Relaxed surfaces of PdSe (P42/m)

Miller indices refer to the conventional cell with roughly a = 6.8 Å, c = 7.0 Å. A slab's termination, or an adsorbate's site, needn't be the most stable one. Unless it was free, the lattice is the bulk crystal's, which may come from another functional.

A (111) slab (48 Pd and 48 Se atoms), relaxed in r2SCAN+rVV10:
96
Lattice="9.6797 0 0 0.2476 16.6204 0 0 0 26.0811" pbc="T T F"
Pd 9.173 3.644 7.633
Se 7.853 1.64 7.733
Se 3.709 10.493 7.956
Se 7.843 9.264 8.084
Se 2.785 0.934 8.157
Se 0.177 5.941 8.198
Se 5.019 14.292 8.151
Pd 6.484 3.482 8.539
Se 9.832 13.74 8.548
Se 4.983 5.448 8.552
Pd 2.536 5.478 8.598
Pd 6.194 7.61 8.609
Pd 1.911 12.003 8.64
Pd 7.385 13.767 8.552
Pd 1.367 15.9 8.614
Pd 0.275 8.34 8.975
Pd 5.164 16.608 9.004
Se 5.307 11.26 9.622
Se 0.35 2.901 9.759
Pd 7.745 11.007 9.803
Pd 8.72 0.837 9.89
Pd 2.757 2.702 9.879
Se 7.218 15.733 9.938
Se 5.143 2.173 10.006
Se 2.317 7.466 9.971
Pd 4.08 9.159 9.985
Se 0.5 10.527 9.952
Pd 4.004 13.265 10.134
Pd 8.763 4.955 10.218
Se 2.479 15.107 10.548
Se 7.257 6.82 10.571
Pd 5.195 5.656 11.031
Pd 0.422 13.934 11.026
Se 3.111 4.479 11.61
Se 8.033 12.739 11.607
Pd 1.511 6.335 12.014
Pd 6.453 14.63 11.987
Pd 2.461 0.302 12.124
Se 9.672 0.611 12.157
Se 7.829 3.798 12.193
Pd 7.449 8.61 12.169
Se 5 8.919 12.211
Pd 1.468 10.32 12.236
Se 3.125 12.106 12.152
Pd 6.169 2.003 12.261
Se 0.153 8.308 12.618
Se 5.094 16.603 12.61
Pd 0.248 2.887 13.041
Pd 5.211 11.197 13.041
Se 5.329 5.792 13.472
Se 0.59 14.087 13.463
Pd 4.006 3.771 13.821
Pd 8.955 12.075 13.846
Se 2.346 1.976 13.888
Se 0.503 5.164 13.924
Se 7.298 10.288 13.929
Se 5.422 13.476 13.87
Pd 2.974 13.785 13.912
Pd 7.714 5.473 13.957
Pd 3.97 7.764 14.094
Pd 8.912 16.059 14.067
Se 7.064 1.295 14.471
Se 2.39 9.656 14.475
Pd 4.98 0.118 15.05
Pd 0.321 8.461 15.055
Se 7.944 7.288 15.534
Se 3.165 15.575 15.51
Pd 1.412 0.819 15.863
Pd 6.418 9.129 15.947
Se 5.031 3.601 16.075
Se 3.205 6.662 16.143
Se 0.242 11.868 16.129
Pd 6.342 13.236 16.096
Se 8.105 14.929 16.11
Pd 7.418 3.073 16.202
Pd 1.455 4.937 16.191
Se 0.145 2.874 16.322
Pd 2.678 11.388 16.278
Se 5.115 11.135 16.459
Pd 5.259 5.787 17.077
Pd 0.468 14.055 17.106
Pd 8.512 10.392 17.442
Se 5.192 0.326 17.53
Pd 7.638 0.296 17.483
Pd 3.69 2.292 17.542
Pd 9.056 6.495 17.467
Pd 3.038 8.628 17.529
Se 0.59 8.655 17.533
Pd 4.229 14.785 17.472
Se 7.389 4.84 17.925
Se 5.404 8.102 17.93
Se 0.566 16.454 17.883
Se 2.579 13.13 17.997
Se 6.713 11.902 18.125
Se 2.322 4.135 18.348
Pd 1.002 2.13 18.448

A (121) slab (32 Pd and 32 Se atoms), relaxed in r2SCAN+rVV10:
64
Lattice="9.6797 0 0 0.2476 11.802 0 0 0 24.9204" pbc="T T F"
Se 5.251 8.496 7.244
Se 9.381 2.812 7.469
Se 2.756 10.743 7.825
Pd 1.289 1.06 8.001
Se 7.172 5.505 8.15
Pd 3.607 7.031 8.158
Pd 7.281 1.969 8.323
Pd 7.397 7.972 8.285
Se 7.633 10.442 8.428
Pd 5.149 10.607 8.439
Pd 9.57 5.025 8.524
Se 2.317 4.947 8.662
Pd 1.484 8.985 8.886
Se 5.174 1.115 9.24
Pd 3.586 2.946 9.16
Se 9.447 7.318 9.431
Se 0.334 0.653 10.121
Se 4.736 6.913 10.211
Pd 6.236 5.024 10.358
Se 7.507 2.943 10.487
Pd 8.591 10.766 10.66
Pd 2.655 5.968 10.945
Pd 0.206 2.918 11.019
Se 2.484 9.483 11.001
Pd 4.928 9.164 11.061
Pd 2.439 0.091 11.156
Se 2.624 2.508 11.307
Pd 6.19 1.12 11.489
Se 7.278 9.018 11.703
Pd 8.682 7.001 11.754
Se 0.584 5.143 11.967
Se 4.776 11.303 12.252
Se 5.399 4.565 12.669
Se 9.591 10.725 12.953
Se 2.897 6.85 13.218
Pd 1.493 8.867 13.167
Pd 3.737 2.946 13.431
Se 7.303 1.558 13.614
Pd 7.488 3.975 13.764
Pd 0.041 1.147 13.901
Se 7.691 6.385 13.919
Pd 5.246 6.704 13.859
Pd 7.52 9.9 13.975
Pd 1.584 5.102 14.26
Se 2.42 1.123 14.433
Pd 3.939 10.844 14.562
Se 5.439 8.955 14.71
Se 9.594 3.413 14.799
Se 0.728 8.55 15.49
Se 4.753 2.951 15.68
Pd 6.341 1.119 15.76
Pd 8.691 6.882 16.035
Se 7.858 10.921 16.259
Pd 0.605 10.843 16.396
Pd 5.025 5.261 16.481
Se 2.542 5.426 16.492
Pd 2.646 2.097 16.598
Pd 2.778 7.895 16.635
Pd 6.568 8.837 16.763
Se 3.003 10.363 16.77
Pd 8.638 3.006 16.919
Se 7.419 5.125 17.095
Se 0.547 1.254 17.452
Se 4.924 7.372 17.677

A (110) slab (24 Pd and 24 Se atoms), relaxed in r2SCAN+rVV10:
48
Lattice="6.9316 0 0 0 9.5551 0 0 0 28.6127" pbc="T T F"
Se 1.709 2.424 7.53
Se 5.223 2.424 7.529
Pd 0 0.844 8.213
Pd 0.001 3.964 8.317
Pd 3.466 6.941 8.981
Pd 3.466 2.36 9.296
Se 1.695 5.338 9.498
Se 5.237 5.337 9.498
Pd 0 7.083 9.485
Se 1.662 8.915 9.471
Se 5.27 8.915 9.472
Pd 0 0.759 10.879
Pd 3.466 8.431 11.179
Se 1.898 2.346 11.252
Se 5.035 2.346 11.252
Pd 1.738 4.757 11.888
Pd 5.194 4.757 11.888
Se 1.839 7.159 12.513
Se 5.093 7.159 12.513
Pd 3.466 1.325 12.851
Pd 0 8.584 13.266
Se 1.616 0.58 14.322
Se 5.316 0.58 14.322
Pd 0 2.389 14.306
Se 1.615 4.197 14.29
Se 5.316 4.197 14.29
Pd 3.466 7.166 14.306
Pd 0 5.749 15.347
Pd 3.466 3.453 15.762
Se 1.839 7.174 16.1
Se 5.093 7.174 16.1
Pd 1.738 0.021 16.725
Pd 5.194 0.021 16.725
Se 1.897 2.432 17.361
Se 5.034 2.432 17.361
Pd 3.466 5.902 17.434
Pd 0 4.019 17.733
Se 1.662 5.418 19.141
Se 5.269 5.418 19.141
Pd 0 7.25 19.128
Se 1.695 8.995 19.115
Se 5.236 8.995 19.115
Pd 3.465 2.418 19.317
Pd 3.465 7.392 19.632
Pd -0.001 0.813 20.296
Pd 0 3.934 20.399
Se 1.709 2.353 21.083
Se 5.222 2.354 21.083

A (210) slab (32 Pd and 32 Se atoms), relaxed in r2SCAN+rVV10 with the first 23 atoms held:
64
Lattice="6.9316 0 0 0 15.108 0 0 0 26.1273" pbc="T T F"
Pd 0 12.244 11.074
Pd 3.466 14.509 11.515
Pd 1.733 3.022 11.672
Pd 5.199 3.022 11.672
Pd 3.466 10.576 11.672
Pd 3.466 6.642 11.83
Pd 0 8.907 12.271
Se 1.591 13.358 12.593
Se 5.341 13.358 12.593
Se 1.875 5.122 12.944
Se 5.056 5.122 12.944
Pd 0 0 13.183
Se 1.875 9.986 13.422
Se 5.056 9.986 13.422
Se 1.591 1.75 13.773
Se 5.341 1.75 13.773
Pd 0 6.201 14.095
Pd 3.466 8.466 14.536
Pd 3.466 4.532 14.694
Pd 1.733 12.086 14.694
Pd 5.199 12.086 14.694
Pd 3.466 0.599 14.852
Pd 0 2.864 15.293
Se 2.281 7.137 7.198
Se 4.65 7.137 7.198
Se 1.725 13.791 7.474
Se 5.207 13.791 7.474
Pd 0 12.106 8.309
Pd 3.466 5.412 8.519
Pd 3.466 12.406 8.63
Pd 3.466 0.069 8.72
Pd 1.996 8.989 8.705
Pd 4.936 8.989 8.705
Pd 0 14.73 9.056
Pd 0 2.402 9.403
Se 1.61 4.259 9.545
Se 5.322 4.259 9.545
Se 1.81 11.087 9.859
Se 5.122 11.087 9.859
Pd 0 6.015 10.073
Se 1.784 0.853 10.297
Se 5.147 0.853 10.297
Se 1.578 7.743 10.751
Se 5.353 7.743 10.751
Se 1.575 7.371 15.597
Se 5.357 7.371 15.597
Se 1.784 14.247 16.055
Se 5.148 14.247 16.055
Pd 0 9.098 16.295
Se 1.829 4.003 16.437
Se 5.103 4.003 16.437
Se 1.608 10.858 16.823
Se 5.324 10.858 16.823
Pd 0 12.718 16.953
Pd 0 0.496 17.172
Pd 3.466 2.646 17.628
Pd 2.004 6.103 17.604
Pd 4.927 6.103 17.604
Pd 3.466 14.887 17.682
Pd 3.466 9.701 17.843
Se 1.777 1.21 18.727
Se 5.155 1.21 18.727
Se 2.283 7.947 19.122
Se 4.649 7.947 19.122
